Relaxed surfaces of Cr3AlB4 (Pmmm)

Miller indices refer to the conventional cell with roughly a = 3.0 Å, b = 3.0 Å, c = 8.0 Å. A slab's termination, or an adsorbate's site, needn't be the most stable one. Unless it was free, the lattice is the bulk crystal's, which may come from another functional.

A (001) slab (8 Al, 32 B and 24 Cr atoms), relaxed in r2SCAN:
64
Lattice="2.9708 0 0 0 11.6911 0 0 0 30.3622" pbc="T T F"
Al 1.485 2.897 7.153
Al 1.485 11.671 7.184
Cr 0 4.363 8.706
Cr 0 7.303 8.662
Cr 0 10.235 8.746
Cr 0 1.457 8.77
B 1.485 0 9.417
B 1.485 2.912 9.4
B 1.485 5.836 9.368
B 1.485 8.781 9.355
B 1.485 1.456 10.326
B 1.485 4.393 10.293
B 1.485 7.308 10.273
B 1.485 10.216 10.304
Cr 0 0.008 11.188
Cr 0 2.949 11.187
Cr 0 5.854 11.189
Cr 0 8.779 11.154
B 1.485 1.463 12.043
B 1.485 4.393 12.025
B 1.485 7.31 12.009
B 1.485 10.225 12.029
B 1.485 8.767 12.948
B 1.485 2.93 12.961
B 1.485 5.855 12.955
B 1.485 11.69 12.961
Cr 0 4.398 13.54
Cr 0 7.305 13.538
Cr 0 1.468 13.574
Cr 0 10.223 13.569
Al 1.485 2.939 15.181
Al 1.485 5.848 15.181
Al 1.485 8.755 15.181
Al 1.485 11.685 15.181
Cr 0 1.468 16.789
Cr 0 4.398 16.822
Cr 0 7.305 16.824
Cr 0 10.223 16.793
B 1.485 2.93 17.401
B 1.485 5.855 17.408
B 1.485 8.767 17.414
B 1.485 11.69 17.401
B 1.485 1.463 18.319
B 1.485 4.393 18.337
B 1.485 10.225 18.333
B 1.485 7.31 18.353
Cr 0 0.008 19.174
Cr 0 2.949 19.175
Cr 0 5.854 19.173
Cr 0 8.779 19.208
B 1.485 1.456 20.036
B 1.485 4.393 20.069
B 1.485 7.308 20.089
B 1.485 10.216 20.058
B 1.485 0 20.945
B 1.485 2.912 20.962
B 1.485 5.836 20.994
B 1.485 8.781 21.007
Cr 0 1.457 21.593
Cr 0 10.235 21.616
Cr 0 4.363 21.656
Cr 0 7.303 21.7
Al 1.485 2.897 23.209
Al 1.485 11.67 23.178

A (001) slab (4 Al, 16 B and 12 Cr atoms), relaxed in r2SCAN with the first 12 atoms held:
32
Lattice="2.9708 0 0 0 5.8455 0 0 0 28.7442" pbc="T T F"
B 1.485 2.922 11.333
B 1.485 5.845 11.333
Cr 0 1.459 11.945
Cr 0 4.382 11.945
Al 1.485 2.917 13.563
Al 1.485 5.84 13.563
Cr 0 1.459 15.181
Cr 0 4.382 15.181
B 1.485 2.922 15.794
B 1.485 5.845 15.794
B 1.485 1.457 16.72
B 1.485 4.38 16.72
Cr 0 1.459 7.08
Cr 0 4.382 7.08
B 1.485 2.921 7.792
B 1.485 5.844 7.792
B 1.485 1.455 8.678
B 1.485 4.377 8.678
Cr 0 2.919 9.59
Cr 0 5.842 9.59
B 1.485 1.455 10.413
B 1.485 4.378 10.413
Cr 0 0.01 17.576
Cr 0 2.933 17.576
B 1.485 1.459 18.445
B 1.485 4.381 18.445
B 1.485 2.92 19.366
B 1.485 5.843 19.366
Cr 0 1.459 19.999
Cr 0 4.382 19.999
Al 1.485 0 21.618
Al 1.485 2.923 21.618

A (103) slab (12 Al, 48 B and 36 Cr atoms), relaxed in r2SCAN:
96
Lattice="5.8455 0 0 -2.9228 12.0038 0 0 0 24.9375" pbc="T T F"
B -1.46 11.345 7.149
B 1.463 11.345 7.149
B -0.002 7.586 7.201
B 2.921 7.586 7.201
Cr 1.467 1.595 7.33
Cr 4.39 1.595 7.33
Al 0.004 3.83 7.295
Al 2.927 3.83 7.294
B -1.463 8.238 7.547
B 1.46 8.238 7.548
B -2.921 11.998 7.492
B 0.001 11.998 7.488
Cr -1.455 6.082 7.644
Cr 1.468 6.082 7.644
Cr -0.003 9.806 7.646
Cr 2.92 9.805 7.646
B 0.003 5.319 9.103
B 2.926 5.319 9.103
B -1.462 9.258 9.114
B 1.461 9.258 9.114
Cr -1.458 11.39 9.307
Cr 1.465 11.39 9.307
Al 0.001 1.553 9.477
Al 2.923 1.554 9.478
Cr -0.002 7.632 9.489
Cr 2.92 7.631 9.489
Cr 1.455 3.784 9.661
Cr 4.378 3.784 9.661
B 1.466 5.946 9.793
B 4.388 5.946 9.794
B 0.001 9.872 9.824
B 2.924 9.871 9.824
B -0.001 3.102 11.149
B 2.922 3.102 11.149
B -1.462 7.082 11.093
B 1.46 7.083 11.093
Cr -1.467 9.199 11.281
Cr 1.456 9.199 11.281
Cr -0.004 5.414 11.443
Cr 2.918 5.414 11.443
Al -0.006 11.383 11.484
Al 2.917 11.384 11.483
Cr 1.465 1.572 11.678
Cr 4.388 1.572 11.678
B 1.458 3.716 11.827
B 4.381 3.716 11.827
B -0.001 7.683 11.796
B 2.922 7.683 11.796
B -0.001 0.884 13.142
B 2.922 0.884 13.142
B 1.458 4.852 13.11
B 4.381 4.852 13.11
Cr -1.458 6.995 13.259
Cr 1.465 6.995 13.259
Cr -0.004 3.153 13.495
Cr 2.918 3.154 13.494
Al -0.005 9.187 13.454
Al 2.917 9.188 13.454
Cr -1.467 11.372 13.657
Cr 1.456 11.372 13.657
B 1.461 1.485 13.845
B 4.383 1.485 13.845
B -0.001 5.465 13.788
B 2.922 5.465 13.788
B 1.466 2.621 15.144
B 4.388 2.621 15.144
B 0.001 10.7 15.113
B 2.924 10.7 15.114
Cr 1.455 4.783 15.276
Cr 4.378 4.783 15.276
Cr -0.002 0.936 15.448
Cr 2.92 0.936 15.448
Al 0.001 7.014 15.46
Al 2.923 7.014 15.46
Cr -1.457 9.181 15.631
Cr 1.465 9.182 15.631
B 0.003 3.248 15.834
B 2.926 3.248 15.834
B -1.462 11.313 15.823
B 1.461 11.313 15.824
Cr 1.468 2.485 17.294
Cr 4.391 2.485 17.294
Cr -0.003 10.766 17.291
Cr 2.92 10.766 17.292
B 1.46 0.33 17.389
B 4.382 0.329 17.39
B 0.001 8.574 17.446
B 2.924 8.574 17.449
Al 0.004 4.737 17.643
Al 2.927 4.737 17.643
Cr -1.456 6.972 17.607
Cr 1.467 6.972 17.607
B -0.002 0.981 17.737
B 2.921 0.981 17.737
B -1.46 9.227 17.788
B 1.463 9.227 17.788

A (111) slab (12 Al, 48 B and 36 Cr atoms), relaxed in r2SCAN with the first 32 atoms held:
96
Lattice="8.335 0 0 -2.0498 8.3067 0 0 0 25.4833" pbc="T T F"
B -1.127 8.211 11.174
B 3.04 8.211 11.174
Cr 3.005 0.497 11.326
Cr 7.173 0.497 11.326
B -0.105 5.381 11.514
B 4.063 5.381 11.514
Al 0.919 2.064 11.73
Al 5.087 2.064 11.73
Cr 1.996 6.213 11.748
Cr 6.164 6.213 11.748
B -0.105 7.054 11.947
B 4.063 7.054 11.947
Cr 3.005 3.63 12.138
Cr 7.173 3.63 12.138
B 0.922 4.222 12.293
B 5.09 4.222 12.293
B 0.922 7.688 13.191
B 5.09 7.688 13.191
Cr -1.162 8.281 13.343
Cr 3.005 8.281 13.343
B 1.945 4.858 13.531
B 6.112 4.858 13.531
Al 2.969 1.541 13.747
Al 7.137 1.541 13.747
Cr -0.122 5.69 13.765
Cr 4.046 5.69 13.765
B 1.945 6.531 13.964
B 6.112 6.531 13.964
Cr 0.887 3.107 14.155
Cr 5.055 3.107 14.155
B 2.972 3.7 14.31
B 7.14 3.7 14.31
B 0.889 0.944 7.174
B 5.057 0.944 7.174
Cr 3.078 1.582 7.364
Cr 7.246 1.582 7.364
B -0.093 6.424 7.497
B 4.074 6.424 7.497
Al 0.991 3.11 7.654
Al 5.159 3.11 7.654
B -0.047 8.083 7.657
B 4.121 8.083 7.657
Cr 2.047 7.303 7.853
Cr 6.215 7.303 7.853
Cr -1.076 4.668 8.115
Cr 3.091 4.668 8.115
B 1.011 5.317 8.118
B 5.179 5.317 8.118
B 2.995 0.403 9.132
B 7.162 0.403 9.132
Cr 0.954 1.007 9.335
Cr 5.122 1.007 9.335
B 1.99 5.906 9.482
B 6.158 5.906 9.482
Al 3.036 2.582 9.743
Al 7.204 2.582 9.743
Cr -0.07 6.761 9.738
Cr 4.097 6.761 9.738
B 1.996 7.579 9.939
B 6.163 7.579 9.939
Cr 0.953 4.167 10.115
Cr 5.121 4.167 10.115
B -1.132 4.758 10.27
B 3.035 4.758 10.27
B -1.185 7.153 15.213
B 2.982 7.153 15.213
Cr 0.89 7.739 15.357
Cr 5.058 7.739 15.357
B -0.153 4.332 15.543
B 4.014 4.332 15.543
Al 0.855 1.03 15.73
Al 5.022 1.03 15.73
Cr 1.939 5.144 15.746
Cr 6.106 5.144 15.746
B -0.146 6.004 15.998
B 4.021 6.004 15.998
Cr 2.931 2.604 16.147
Cr 7.099 2.604 16.147
B 0.898 3.207 16.368
B 5.065 3.207 16.368
Cr -1.261 7.24 17.348
Cr 2.906 7.24 17.348
B 0.833 6.607 17.369
B 5.001 6.607 17.369
Cr -0.213 4.631 17.677
Cr 3.955 4.631 17.677
Al 2.881 0.491 17.823
Al 7.048 0.491 17.823
B 1.878 3.826 17.825
B 6.046 3.826 17.825
B 1.923 5.496 17.998
B 6.09 5.496 17.998
Cr 0.794 2.012 18.114
Cr 4.961 2.012 18.114
B 2.993 2.644 18.319
B 7.16 2.644 18.319

A (110) slab (10 Al, 40 B and 30 Cr atoms), relaxed in r2SCAN with the first 32 atoms held:
80
Lattice="8.335 0 0 -4.1675 8.0411 0 0 0 23.6582" pbc="T T F"
B 3.04 1.79 10.268
B 7.208 1.79 10.268
Cr 0.955 2.403 10.267
Cr 5.123 2.403 10.267
Al -1.13 4.021 10.265
Al 3.037 4.021 10.265
Cr 0.955 5.639 10.267
Cr 5.123 5.639 10.267
B -1.127 6.251 10.268
B 3.04 6.251 10.268
Cr 1.996 0 11.325
Cr 6.164 0 11.325
B -0.105 0.864 11.307
B 4.063 0.864 11.307
B -0.105 7.177 11.307
B 4.063 7.177 11.307
Al 0.919 4.021 12.348
Al 5.087 4.021 12.348
B 0.922 1.79 12.351
B 5.09 1.79 12.351
Cr -1.162 2.403 12.35
Cr 3.005 2.403 12.35
Cr -1.162 5.639 12.35
Cr 3.005 5.639 12.35
B 0.922 6.251 12.351
B 5.09 6.251 12.351
Cr 4.046 0 13.408
Cr 8.213 0 13.408
B 1.945 0.864 13.39
B 6.112 0.864 13.39
B -2.223 7.177 13.39
B 1.945 7.177 13.39
B -0.106 0.829 7.161
B 4.061 0.829 7.161
B -0.106 7.212 7.161
B 4.061 7.212 7.161
Cr 2.024 0 7.343
Cr 6.191 0 7.343
B 0.992 1.795 8.017
B 5.16 1.795 8.017
B -3.176 6.247 8.017
B 0.992 6.247 8.017
Al 1.001 4.021 8.144
Al 5.169 4.021 8.144
Cr -1.078 2.411 8.211
Cr 3.089 2.411 8.211
Cr -1.078 5.63 8.211
Cr 3.089 5.63 8.211
B 1.971 0.883 9.234
B 6.139 0.883 9.234
B -2.196 7.159 9.234
B 1.971 7.159 9.234
Cr 4.086 0 9.301
Cr 8.254 0 9.301
B 3.008 1.755 14.448
B 7.176 1.755 14.448
Cr 0.884 2.39 14.388
Cr 5.051 2.39 14.388
Al -1.195 4.021 14.36
Al 2.973 4.021 14.36
Cr 0.884 5.651 14.388
Cr 5.051 5.651 14.388
B -1.16 6.286 14.448
B 3.008 6.286 14.448
Cr 1.9 0 15.425
Cr 6.068 0 15.425
B -0.167 0.857 15.64
B 4 0.857 15.64
B -0.167 7.184 15.64
B 4 7.184 15.64
Cr -1.253 2.493 16.445
Cr 2.914 2.493 16.445
Cr -1.253 5.548 16.445
Cr 2.914 5.548 16.445
B 0.948 1.804 16.488
B 5.116 1.804 16.488
B -3.22 6.238 16.488
B 0.948 6.238 16.488
Al 0.843 4.021 16.556
Al 5.011 4.021 16.556
